Relaxed structures from a DFT study of F on O's site in amorphous In-Ga-Zn oxide (In:Ga:Zn = 2:1:1)

They can include metastable forms and reference structures, such as a clean host or a free molecule. Learned potentials proposed many of the starting structures, and made any amorphous part.

A periodic cell (FGa18In36O98Zn18, charge +1), relaxed in r2SCAN:
171
Lattice="12.999 0 0 0 12.999 0 0 0 12.999" pbc="T T T"
O 5.547 10.011 0.056
In 6.604 0.457 0.187
O 9.573 9.491 0.337
O 7.869 11.733 0.378
Zn 0.583 1.442 0.525
O 0.703 10.309 0.558
In 3.525 2.717 0.652
In 0.591 4.684 0.771
O 10.812 12.254 0.844
In 10.523 1.301 0.931
In 6.533 3.735 0.861
O 8.259 4.944 0.981
In 2.345 11.667 1.018
O 4.59 4.477 1.079
In 0.128 8.189 1.166
O 5.323 1.688 1.256
O 12.305 2.921 1.38
O 12.462 6.226 1.594
O 8.447 0.958 1.694
Ga 7.945 6.7 1.68
O 0.754 12.906 1.724
Zn 3.843 7.994 1.78
Zn 5.479 10.763 1.8
In 12.274 11.248 1.9
O 1.972 7.763 2.042
O 9.746 6.87 2.18
Ga 8.363 12.091 2.159
O 7.61 8.757 2.337
In 9.76 9.024 2.369
O 11.858 9.233 2.419
O 3.856 11.895 2.387
O 2.906 1.982 2.667
O 1.708 4.755 2.717
O 6.631 11.938 2.798
Zn 4.647 0.794 2.88
O 7.067 3.635 2.915
O 6.566 6.467 2.939
O 10.975 1.252 3.016
O 4.839 9.173 2.959
O 9.602 11.14 3.117
Ga 11.954 2.806 3.201
Zn 1.441 0.697 3.344
In 11.334 6.198 3.363
Ga 1.763 6.526 3.395
In 7.96 1.917 3.515
Ga 6.33 8.255 3.641
Ga 2.16 3.323 3.761
O 11.132 4.228 3.935
Zn 3.794 10.658 3.977
O 12.543 11.358 4.048
O 0.524 2.355 4.133
Ga 6.952 5.035 4.077
O 5.958 1.272 4.271
O 0.163 6.79 4.25
O 3.248 6.785 4.425
In 10.753 12.692 4.397
O 9.959 8.714 4.515
O 8.59 0.154 4.595
O 2.176 12.753 4.763
Zn 11.624 9.717 4.881
O 2.521 9.653 4.976
Zn 8.976 10.357 5
In 6.609 12.257 4.965
O 9.046 2.787 5.096
O 8.261 5.746 5.219
O 2.997 3.55 5.347
O 5.67 4.558 5.314
O 7.146 10.197 5.288
O 4.686 11.714 5.331
Zn 3.872 5.28 5.421
O 5.898 7.852 5.42
Zn 5.443 2.632 5.583
In 1.146 11.11 5.556
O 10.95 6.337 5.723
Zn 9.291 7.404 5.78
In 10.117 4.37 5.9
O 10.442 11.184 5.906
Zn 12.958 1.976 6.036
Ga 12.679 7.008 6.01
In 3.679 8.196 6.013
O 11.662 0.567 6.056
Ga 3.492 12.893 6.071
O 12.669 8.823 6.23
In 8.583 1.318 6.436
Zn 6.808 6.365 6.507
O 4.285 1.402 6.779
Ga 6.684 9.282 6.83
O 6.896 2.413 7.041
O 7.151 12.772 7.002
Zn 2.736 2.711 7.139
O 11.844 3.343 7.053
O 3.732 6.301 7.142
O 1.37 1.422 7.156
O 0.692 6.087 7.199
O 8.066 7.997 7.23
O 0.031 11.376 7.338
O 2.644 11.757 7.252
Ga 11.298 12.161 7.338
O 5.007 8.989 7.637
O 9.047 4.345 7.723
O 2.336 8.795 7.833
O 9.816 0.546 7.886
Zn 0.489 9.484 7.858
O 6.375 5.399 8.074
Ga 7.271 3.802 8.169
In 5.768 0.929 8.322
Zn 11.254 1.912 8.291
In 12.946 4.604 8.435
O 7.304 10.288 8.441
In 2.214 6.826 8.54
In 8.499 12.021 8.525
O 2.553 4.022 8.591
In 4.482 4.848 8.64
In 3.604 10.402 8.587
O 10.361 11.003 8.637
In 1.275 12.89 8.555
O 12.211 0.302 9.087
O 5.377 2.937 9.104
O 11.187 5.491 9.189
O 4.778 12.163 9.161
In 8.387 8.707 9.34
Ga 9.623 4.505 9.503
Zn 5.211 7.851 9.476
O 12.893 9.152 9.628
O 7.362 0.306 9.77
Ga 11.271 9.938 9.794
O 10.423 2.773 9.861
O 0.294 3.228 9.936
O 7.908 3.554 9.908
O 1.967 11.298 9.884
O 2.425 1.015 9.999
O 0.769 6.301 9.964
O 3.937 6.406 9.989
O 6.986 7.451 10.149
O 10.283 8.416 10.112
O 4.819 9.62 10.335
In 2.26 2.993 10.515
In 6.284 11.266 10.454
In 11.659 6.855 10.649
In 8.674 1.799 10.822
Ga 11.645 12.923 10.79
Zn 5.925 3.242 10.929
O 8.076 10.265 11.027
In 3.476 12.556 10.97
O 9.821 0.044 11.139
O 9.261 5.641 11.096
O 2.425 8.541 11.218
O 11.779 11.087 11.225
In 0.961 10.056 11.327
In 11.87 3.026 11.383
Ga 7.503 6.246 11.437
Ga 1.487 7.018 11.519
O 3.972 3.438 11.59
O 6.198 5.023 11.821
O 5.381 12.605 11.792
Ga 4.076 9.234 12.036
O 12.308 1.082 12.075
O 12.88 7.889 12.089
O 7.097 2.271 12.244
O 11.889 5.002 12.167
In 4.19 5.62 12.304
O 3.035 10.86 12.28
In 9.706 11.262 12.293
O 9.996 2.766 12.557
O 2.059 5.701 12.596
O 1.553 2.962 12.845
F 2.803 0.553 12.928
In 9.991 4.879 12.993
O 7.597 7.302 12.954
O 4.338 7.615 12.986
In 7.493 9.357 12.987

A periodic cell (FGa18In36O98Zn18, charge +1), relaxed in HSE06:
171
Lattice="12.999 0 0 0 12.999 0 0 0 12.999" pbc="T T T"
In 6.577 0.472 0.148
O 5.552 9.994 0.063
O 9.535 9.553 0.368
O 7.855 11.803 0.388
Zn 0.573 1.407 0.525
O 0.703 10.306 0.544
In 3.53 2.717 0.67
In 0.572 4.657 0.759
O 10.859 12.292 0.818
In 6.567 3.735 0.863
O 8.319 4.934 0.942
In 10.504 1.314 1.008
In 2.336 11.653 1.002
O 4.628 4.453 1.082
In 0.103 8.178 1.146
O 5.32 1.676 1.245
O 12.263 2.832 1.403
O 12.478 6.218 1.592
O 8.455 0.982 1.744
Ga 7.997 6.673 1.662
O 0.763 12.873 1.742
Zn 3.803 7.99 1.759
Zn 5.469 10.752 1.811
In 12.273 11.242 1.9
O 1.937 7.764 2.039
Ga 8.317 12.124 2.182
O 9.732 6.917 2.277
O 7.593 8.792 2.338
O 11.825 9.245 2.337
In 9.739 9.055 2.396
O 3.827 11.873 2.378
O 2.929 1.979 2.689
O 1.694 4.745 2.716
O 6.596 11.956 2.817
Zn 4.679 0.775 2.875
O 7.132 3.653 2.897
O 6.602 6.456 2.904
O 4.815 9.154 2.942
O 10.947 1.248 3.085
O 9.579 11.179 3.115
Ga 11.959 2.78 3.226
Zn 1.476 0.693 3.336
In 11.342 6.164 3.336
Ga 1.737 6.518 3.381
In 7.976 1.934 3.545
Ga 6.309 8.225 3.592
Ga 2.158 3.32 3.757
O 11.142 4.214 3.94
Zn 3.789 10.654 3.978
O 0.534 2.348 4.139
Ga 6.963 5.039 4.068
O 12.514 11.323 4.062
O 0.143 6.765 4.249
O 5.982 1.302 4.273
O 3.211 6.791 4.423
In 10.747 12.686 4.428
O 9.929 8.766 4.543
O 8.577 0.167 4.634
O 2.132 12.764 4.803
O 2.527 9.667 5.01
Zn 11.577 9.741 4.993
Zn 8.948 10.403 4.99
In 6.587 12.296 4.988
O 9.029 2.808 5.135
O 8.243 5.753 5.23
O 2.986 3.562 5.339
O 5.664 4.56 5.273
O 7.133 10.274 5.348
O 4.66 11.771 5.289
Zn 3.871 5.285 5.393
O 5.891 7.876 5.382
Zn 5.446 2.641 5.594
In 1.133 11.109 5.551
O 10.935 6.331 5.719
Zn 9.275 7.407 5.761
In 10.135 4.373 5.9
O 10.42 11.209 5.936
Zn 12.98 1.96 6.044
Ga 12.666 6.981 6.005
In 3.687 8.194 6
O 11.676 0.56 6.074
Ga 3.468 12.901 6.087
O 12.652 8.784 6.26
In 8.547 1.332 6.449
Zn 6.793 6.397 6.497
O 4.289 1.399 6.779
Ga 6.678 9.314 6.839
O 7.118 12.809 7.029
O 6.887 2.445 7.069
Zn 2.744 2.712 7.12
O 11.855 3.347 7.056
O 3.767 6.303 7.12
O 1.382 1.419 7.182
O 0.675 6.074 7.212
O 8.036 8.019 7.231
O 0.032 11.339 7.336
O 2.645 11.754 7.269
Ga 11.314 12.181 7.355
O 5.001 9.006 7.618
O 9.101 4.399 7.741
O 9.787 0.584 7.882
O 2.344 8.773 7.856
Zn 0.506 9.456 7.865
Ga 7.345 3.835 8.145
O 6.387 5.381 8.05
In 5.752 0.948 8.35
Zn 11.237 1.913 8.279
In 12.94 4.591 8.44
In 2.252 6.785 8.502
O 7.305 10.317 8.458
In 8.485 12.056 8.524
O 2.594 4.03 8.569
In 4.516 4.833 8.636
In 3.599 10.395 8.587
O 10.346 11.059 8.629
In 1.277 12.876 8.556
O 12.204 0.28 9.052
O 5.304 2.901 9.148
O 11.233 5.533 9.234
O 4.766 12.158 9.168
In 8.34 8.723 9.345
Ga 9.662 4.529 9.521
Zn 5.199 7.848 9.484
O 12.801 9.071 9.614
O 7.357 0.305 9.789
Ga 11.228 9.993 9.779
O 10.462 2.805 9.864
O 0.357 3.25 9.93
O 7.919 3.501 9.875
O 0.834 6.325 9.949
O 1.93 11.263 9.882
O 2.419 0.983 10.004
O 3.946 6.39 9.959
O 10.237 8.472 10.069
O 6.979 7.446 10.152
O 4.817 9.621 10.328
In 11.824 7.098 10.399
In 6.277 11.271 10.447
In 2.32 2.971 10.459
In 8.704 1.79 10.822
Ga 11.664 12.9 10.771
Zn 5.941 3.24 10.928
In 3.464 12.529 10.967
O 9.838 0.014 11.092
O 9.213 5.587 11.076
O 8.046 10.273 11.053
O 2.425 8.547 11.226
O 11.809 11.072 11.202
In 0.952 10.033 11.337
In 11.933 2.965 11.364
Ga 7.496 6.244 11.443
Ga 1.533 7.001 11.531
O 3.956 3.438 11.611
O 6.194 5.022 11.824
O 5.365 12.593 11.78
O 12.413 1.046 11.989
Ga 4.082 9.235 12.03
O 12.911 7.874 12.07
O 11.933 4.845 12.244
O 7.113 2.279 12.251
In 4.196 5.594 12.333
O 3.039 10.855 12.274
In 9.676 11.308 12.324
O 9.999 2.663 12.522
O 2.075 5.687 12.61
F 2.793 0.527 12.922
O 1.565 2.947 12.927
In 9.996 4.777 12.882
O 7.627 7.301 12.954
O 4.323 7.604 12.97
In 7.488 9.349 12.995

A periodic cell (FGa18In36O98Zn18, charge -1), relaxed in r2SCAN:
171
Lattice="12.999 0 0 0 12.999 0 0 0 12.999" pbc="T T T"
Zn 0.793 1.077 0.041
F 3.009 0.665 0.088
In 6.5 0.433 0.214
O 9.561 9.471 0.271
O 7.874 11.771 0.342
O 1.399 2.837 0.499
In 10.122 4.763 0.469
O 8.045 4.993 0.535
O 0.753 10.197 0.564
In 3.484 2.749 0.823
In 0.528 4.705 0.833
In 2.301 11.671 0.829
In 10.536 1.402 0.932
O 10.797 12.295 0.927
In 6.579 3.568 1.053
O 4.696 4.463 1.107
In 0.137 8.159 1.103
O 5.356 1.692 1.416
O 11.596 3.422 1.511
Ga 7.84 6.636 1.556
O 8.474 0.985 1.719
O 12.432 6.267 1.702
Zn 3.762 8.019 1.692
Zn 5.475 10.762 1.678
O 0.756 12.863 1.689
In 12.322 11.202 1.816
O 9.701 6.593 1.989
O 1.937 7.799 2.097
Ga 8.377 12.121 2.125
O 3.821 11.781 2.165
O 7.629 8.647 2.311
In 9.741 8.932 2.261
O 11.814 9.189 2.354
O 1.693 4.817 2.74
O 6.625 11.943 2.721
O 4.858 9.157 2.841
O 3.017 2.026 2.891
O 7.59 3.754 2.919
O 6.529 6.364 2.853
Zn 4.748 0.777 3.074
O 10.848 1.351 3.095
O 9.559 11.056 3.053
Zn 1.452 0.789 3.182
Ga 11.793 2.936 3.285
Ga 1.7 6.564 3.445
In 11.258 6.288 3.454
Ga 6.276 8.146 3.538
In 8.329 1.961 3.622
Ga 2.076 3.383 3.798
Zn 3.781 10.707 3.786
O 12.55 11.277 3.96
O 0.417 2.422 4.064
Ga 7.005 5.046 4.105
O 11.084 4.345 4.153
O 6.302 1.426 4.262
O 0.103 6.807 4.326
In 10.808 12.62 4.341
O 10.009 8.506 4.384
O 3.177 6.829 4.474
O 8.71 0.086 4.648
O 4.547 12.335 4.659
Zn 11.683 9.576 4.77
Zn 8.991 10.25 4.844
O 1.875 0.054 4.854
O 2.573 9.773 4.867
In 6.632 12.332 4.889
O 5.601 4.468 5.139
O 7.168 10.298 5.24
O 8.172 5.814 5.311
O 5.82 7.763 5.27
O 9.192 2.706 5.408
O 2.732 3.776 5.417
Zn 3.89 5.331 5.441
In 1.156 11.178 5.427
Zn 5.646 2.618 5.629
Zn 9.273 7.376 5.846
O 10.493 10.999 5.773
Ga 3.412 0.095 5.904
In 3.747 8.286 5.926
O 11.745 0.422 6.023
Zn 0.01 1.87 6.016
O 10.934 6.352 5.95
In 10.322 4.304 6.142
Ga 12.687 6.957 6.12
O 12.68 8.785 6.233
Zn 6.722 6.556 6.527
In 8.527 1.139 6.566
O 4.293 1.524 6.685
Ga 6.815 9.66 6.923
O 6.933 12.812 6.928
Zn 2.748 2.778 7.049
O 2.734 11.82 7.036
O 6.961 2.481 7.215
O 11.97 3.235 7.188
O 0.753 6.022 7.233
O 3.837 6.364 7.167
O 8.012 8.165 7.201
O 5.02 9.492 7.183
O 0.043 11.336 7.235
Ga 11.229 11.962 7.22
O 1.365 1.506 7.338
O 2.419 8.836 7.727
O 9.136 4.628 7.833
Zn 0.551 9.472 7.803
O 9.912 0.344 7.874
O 6.341 5.398 7.995
Ga 7.44 3.962 8.152
In 5.78 0.968 8.343
Zn 11.355 1.748 8.381
In 1.205 12.748 8.378
In 2.269 6.906 8.51
In 3.695 10.477 8.453
O 7.435 10.478 8.52
O 2.55 3.987 8.581
In 0.222 4.504 8.603
O 10.441 10.808 8.593
In 4.488 4.846 8.679
O 4.792 12.227 9.14
O 12.331 0.248 9.247
In 8.859 12.073 9.204
O 5.047 2.82 9.271
In 8.449 8.756 9.307
O 11.394 5.226 9.409
Ga 9.686 4.482 9.611
O 0.08 9.373 9.626
O 2.163 11.387 9.647
O 7.39 0.442 9.789
O 10.388 2.69 9.831
O 7.891 3.617 9.925
O 0.864 6.306 9.917
Ga 11.361 9.837 9.853
O 3.882 6.396 10.01
Zn 5.356 7.598 9.967
O 10.349 8.318 10.029
O 0.511 3.093 10.142
In 2.592 2.537 10.233
O 7.201 7.396 10.183
O 4.877 9.508 10.226
In 6.208 11.273 10.448
In 8.659 1.863 10.934
In 11.444 6.668 10.873
In 3.369 12.813 10.87
Zn 5.808 3.246 11.013
O 8.139 10.393 10.97
Ga 12.048 12.828 11.035
O 9.877 12.98 10.985
O 9.407 5.644 11.155
In 11.823 3.114 11.323
O 2.342 8.615 11.275
In 1.076 10.347 11.274
O 11.635 10.963 11.318
O 6.019 5.156 11.469
Ga 7.607 6.081 11.54
Ga 1.416 7.053 11.491
O 3.8 3.428 11.741
O 0.847 12.504 11.738
O 5.335 12.669 11.732
Ga 4.043 9.266 11.95
O 12.758 7.78 12.072
O 3.126 10.943 12.105
O 12.002 1.271 12.282
O 6.984 2.274 12.288
O 11.889 4.971 12.29
In 4.112 5.574 12.343
In 9.755 11.325 12.336
O 9.827 2.816 12.527
O 1.994 5.796 12.687
O 7.492 7.352 12.894
O 4.327 7.641 12.919
In 7.515 9.383 12.881
O 5.588 10.054 12.897

A periodic cell (FGa18In36O98Zn18, charge -1), relaxed in HSE06:
171
Lattice="12.999 0 0 0 12.999 0 0 0 12.999" pbc="T T T"
Zn 0.801 1.053 0.05
In 6.456 0.445 0.144
F 3.002 0.66 0.078
O 9.477 9.525 0.306
O 7.86 11.879 0.341
O 1.403 2.843 0.477
In 10.12 4.7 0.495
O 8.079 4.98 0.588
O 0.773 10.195 0.562
In 3.486 2.748 0.803
In 0.556 4.712 0.816
In 2.318 11.654 0.831
O 10.82 12.285 0.907
In 10.558 1.378 0.955
In 6.579 3.577 1.044
O 4.694 4.448 1.072
In 0.142 8.161 1.078
O 5.359 1.681 1.384
O 11.588 3.416 1.529
Ga 7.871 6.637 1.59
O 12.482 6.259 1.694
Zn 3.761 8.011 1.667
Zn 5.501 10.749 1.707
O 0.783 12.834 1.691
O 8.543 1.027 1.793
In 12.327 11.192 1.812
O 9.729 6.592 2.031
O 1.935 7.79 2.08
Ga 8.363 12.17 2.132
O 11.784 9.193 2.244
O 3.828 11.767 2.165
In 9.73 8.957 2.281
O 7.644 8.6 2.361
O 1.701 4.819 2.742
O 6.63 11.95 2.747
O 6.503 6.348 2.833
O 4.854 9.137 2.836
O 3.023 2.032 2.864
O 7.526 3.745 2.933
Zn 4.754 0.749 3.045
O 9.543 11.09 3.048
O 11.008 1.269 3.068
Zn 1.458 0.797 3.179
Ga 11.826 2.901 3.287
In 11.299 6.225 3.42
Ga 1.686 6.571 3.435
Ga 6.257 8.116 3.537
In 8.264 1.974 3.65
Ga 2.097 3.384 3.789
Zn 3.792 10.698 3.794
O 12.529 11.226 3.973
O 0.452 2.425 4.073
Ga 6.963 5.053 4.104
O 11.129 4.309 4.162
O 6.27 1.421 4.265
O 0.09 6.814 4.321
In 10.806 12.616 4.347
O 9.985 8.576 4.41
O 3.137 6.836 4.498
O 8.707 0.109 4.656
O 4.552 12.319 4.673
O 1.892 0.029 4.834
Zn 8.962 10.292 4.828
Zn 11.632 9.602 4.895
O 2.575 9.778 4.884
In 6.626 12.347 4.907
O 5.581 4.47 5.15
O 8.125 5.841 5.292
O 5.796 7.767 5.268
O 7.151 10.329 5.274
O 9.212 2.7 5.388
O 2.75 3.75 5.411
Zn 3.865 5.331 5.439
In 1.153 11.181 5.411
Zn 5.624 2.618 5.635
Zn 9.26 7.368 5.806
O 10.458 11.039 5.799
Ga 3.412 0.08 5.906
O 10.918 6.324 5.915
In 3.742 8.287 5.928
O 11.748 0.421 6.024
Zn 0.013 1.87 6.024
In 10.349 4.279 6.141
Ga 12.665 6.929 6.115
O 12.64 8.742 6.296
Zn 6.712 6.563 6.537
In 8.543 1.148 6.562
O 4.29 1.505 6.69
Ga 6.81 9.662 6.935
O 6.948 12.837 6.927
O 2.723 11.808 7.029
Zn 2.743 2.762 7.053
O 6.979 2.487 7.19
O 11.977 3.238 7.206
O 0.743 5.997 7.22
O 3.846 6.353 7.168
O 8.005 8.172 7.21
O 5.019 9.465 7.21
O 0.041 11.323 7.216
Ga 11.232 11.983 7.23
O 1.371 1.474 7.333
O 2.421 8.823 7.736
O 9.148 4.593 7.817
Zn 0.553 9.462 7.823
O 9.913 0.37 7.879
O 6.351 5.396 8.011
Ga 7.441 3.954 8.152
In 5.797 0.979 8.33
Zn 11.367 1.754 8.407
In 3.691 10.484 8.434
In 1.194 12.728 8.366
In 2.285 6.882 8.473
O 7.446 10.488 8.525
O 2.577 3.964 8.589
In 0.202 4.536 8.628
O 10.443 10.835 8.607
In 4.499 4.838 8.68
O 4.798 12.234 9.097
O 5.116 2.839 9.244
In 8.875 12.099 9.208
O 12.336 0.236 9.254
In 8.448 8.766 9.295
O 11.385 5.279 9.412
Ga 9.697 4.483 9.595
O 2.184 11.402 9.635
O 0.073 9.435 9.651
O 7.397 0.445 9.781
O 10.415 2.713 9.853
O 7.921 3.604 9.913
O 0.912 6.306 9.881
Ga 11.347 9.859 9.875
O 3.907 6.387 9.996
Zn 5.346 7.624 9.953
O 10.332 8.341 10.039
In 2.564 2.544 10.243
O 0.502 3.125 10.15
O 7.194 7.452 10.218
O 4.872 9.528 10.228
In 6.212 11.283 10.385
In 3.378 12.824 10.833
In 8.673 1.871 10.937
In 11.369 6.67 10.914
O 9.859 -0.001 10.986
Zn 5.82 3.258 11.003
O 8.109 10.411 10.978
Ga 12.04 12.815 11.045
O 9.385 5.651 11.131
In 11.832 3.1 11.349
O 2.329 8.624 11.303
In 1.105 10.367 11.273
O 11.573 10.977 11.337
O 6.041 5.157 11.496
Ga 7.606 6.107 11.534
Ga 1.408 7.053 11.463
O 3.802 3.429 11.72
O 0.827 12.479 11.727
O 5.324 12.648 11.68
Ga 4.045 9.28 11.946
O 12.742 7.732 12.062
O 3.133 10.956 12.101
O 12.015 1.265 12.285
O 6.993 2.281 12.283
O 11.855 4.952 12.304
In 4.116 5.573 12.321
In 9.716 11.354 12.353
O 9.835 2.778 12.544
O 2 5.793 12.652
In 7.49 9.352 12.82
O 7.533 7.334 12.918
O 4.329 7.638 12.891
O 5.591 10.038 12.928
